Relaxed structures from a DFT study of these cases:
- bulk wurtzite AlN; stress-free
- bulk hcp Co; stress-free
- a shorted capacitor of wurtzite AlN (0001) between Co(0001) electrodes; 8 cation planes thick, hcp Co strained to fit the film, abrupt single-domain model

They can include metastable forms, forms that only their symmetry keeps from distorting, and reference structures, such as a clean host or a free molecule. Many lattices were held, and may come from another functional. Learned potentials proposed many of the starting structures, and made any amorphous part.

A periodic stack of film and electrode (56 Al, 72 Co and 56 N atoms, net moment 123.6 μB), relaxed in r2SCAN+rVV10 with its third lattice vector free:
184
Lattice="-1.5503 8.0558 0 -7.7517 2.6853 0 -3.6021 -0.8915 32.5794" pbc="T T T"
Al -7.749 2.703 0.153
Al -4.653 2.682 0.154
Al -1.544 2.693 0.178
Al -6.185 5.374 0.153
Al -3.095 5.377 0.181
Al -7.748 8.062 0.179
Al -4.645 8.062 0.177
N -7.745 2.71 2.051
N -4.663 2.684 2.051
N -1.546 2.679 2.078
N -6.181 5.366 2.051
N -3.106 5.384 2.079
N -7.735 8.068 2.079
N -4.646 8.062 2.058
Al -3.101 3.584 2.637
Al -7.742 6.268 2.636
Al -1.544 6.278 2.637
Al -1.544 0.901 2.662
Al -6.196 3.587 2.658
Al -4.647 6.271 2.661
Al -6.197 8.959 2.662
N -6.196 3.586 4.548
N -3.099 3.585 4.538
N -7.745 6.269 4.538
N -9.297 8.96 4.538
N -1.546 0.896 4.551
N -4.651 6.275 4.551
N -6.192 8.959 4.551
Al -7.746 2.689 5.139
Al -4.644 2.693 5.139
Al -1.546 2.692 5.128
Al -6.199 5.377 5.138
Al -3.096 5.376 5.128
Al -7.748 8.061 5.128
Al -4.646 8.062 5.144
N -7.746 2.69 7.032
N -4.646 2.691 7.032
N -1.545 2.691 7.026
N -6.197 5.376 7.032
N -3.095 5.376 7.026
N -7.747 8.061 7.026
N -4.646 8.061 7.035
Al -1.545 0.902 7.621
Al -6.196 3.586 7.624
Al -3.094 3.586 7.62
Al -7.747 6.272 7.62
Al -4.645 6.269 7.621
Al -9.297 8.955 7.62
Al -6.198 8.956 7.62
N -1.545 0.902 9.516
N -6.196 3.586 9.518
N -3.095 3.586 9.516
N -7.747 6.272 9.516
N -4.646 6.27 9.517
N -9.297 8.956 9.516
N -6.197 8.956 9.516
Al -7.747 2.691 10.108
Al -4.646 2.69 10.108
Al -9.297 5.377 10.109
Al -6.197 5.376 10.108
Al -3.095 5.376 10.109
Al -7.747 8.062 10.108
Al -4.646 8.061 10.105
N -7.747 2.69 12.005
N -4.646 2.69 12.004
N -9.297 5.376 12.005
N -6.196 5.375 12.005
N -3.096 5.375 12.005
N -7.747 8.061 12.004
N -4.646 8.061 12.002
Al -4.646 0.9 12.596
Al -9.298 3.586 12.596
Al -6.196 3.585 12.596
Al -3.096 3.585 12.597
Al -7.746 6.271 12.597
Al -4.646 6.271 12.596
Al -9.297 8.956 12.596
N -4.646 0.899 14.491
N -9.299 3.586 14.493
N -6.197 3.582 14.493
N -3.097 3.584 14.494
N -7.746 6.271 14.494
N -4.646 6.27 14.493
N -9.297 8.955 14.494
Al -7.75 2.691 15.083
Al -4.646 2.686 15.089
Al -9.296 5.376 15.084
Al -6.196 5.372 15.082
Al -3.096 5.375 15.079
Al -7.745 8.061 15.089
Al -4.648 8.061 15.088
N -3.099 0.003 16.986
N -7.751 2.692 16.983
N -4.645 2.687 16.986
N -9.293 5.376 16.983
N -6.198 5.369 16.981
N -3.096 5.374 16.98
N -7.747 8.062 16.987
Al -4.647 0.899 17.637
Al -9.299 3.583 17.621
Al -6.196 3.583 17.619
Al -3.089 3.585 17.6
Al -7.746 6.271 17.619
Al -4.65 6.262 17.6
Al -9.302 8.96 17.601
Co -10.837 8.055 19.879
Co -8.511 2.246 19.972
Co -6.184 2.675 20.04
Co -3.87 3.113 20.006
Co -10.071 4.03 20.04
Co -7.736 4.473 19.986
Co -5.42 4.917 19.966
Co -9.278 6.257 19.968
Co -6.954 6.719 20.033
Co -4.65 7.179 20.005
Co -8.488 8.504 20.005
Co -4.634 0.895 20.115
Co -9.799 2.692 22.045
Co -7.487 3.132 22.036
Co -5.154 3.579 22.044
Co -9.02 4.936 22.035
Co -6.694 5.362 22.029
Co -4.367 5.813 21.978
Co -10.574 6.725 21.975
Co -8.246 7.159 22.043
Co -9.808 8.948 21.979
Co -5.935 1.336 22.105
Co -3.599 1.806 22.108
Co -5.913 7.601 22.105
Co -3.34 0.453 24.125
Co -7.223 1.797 24.111
Co -4.894 2.245 24.126
Co -8.764 3.592 24.108
Co -6.439 4.033 24.107
Co -4.11 4.478 24.093
Co -10.311 5.384 24.11
Co -7.984 5.824 24.114
Co -5.66 6.26 24.111
Co -9.542 7.614 24.097
Co -7.218 8.06 24.13
Co -11.09 9.398 24.092
Co -3.601 1.803 26.147
Co -9.797 2.685 26.113
Co -7.467 3.135 26.14
Co -5.151 3.59 26.146
Co -9.033 4.934 26.14
Co -4.378 5.819 26.13
Co -10.581 6.727 26.147
Co -8.257 7.162 26.134
Co -5.931 7.602 26.147
Co -9.79 8.952 26.131
Co -5.918 1.343 26.163
Co -6.71 5.371 26.157
Co -7.192 1.791 28.234
Co -4.885 2.256 28.233
Co -11.094 3.144 28.156
Co -8.756 3.594 28.162
Co -6.428 4.026 28.241
Co -10.317 5.401 28.232
Co -5.675 6.255 28.231
Co -11.873 7.164 28.237
Co -7.213 8.052 28.247
Co -11.085 9.397 28.16
Co -7.992 5.831 28.253
Co -9.529 7.617 28.252
Co -10.773 1.8 30.121
Co -8.532 2.294 30.126
Co -10.084 3.99 30.123
Co -4.663 0.873 30.188
Co -7.739 4.527 30.193
Co -10.785 8.051 30.191
Co -6.996 0.478 30.32
Co -6.234 2.728 30.315
Co -5.346 4.965 30.317
Co -11.606 5.762 30.315
Co -9.278 6.227 30.326
Co -6.911 6.746 30.323
N -9.797 2.695 32.046
N -5.162 0.011 32.12
N -8.239 5.393 32.123
N -9.791 8.052 32.122
N -6.699 2.691 32.273
N -11.343 5.382 32.274
N -5.152 5.384 32.274
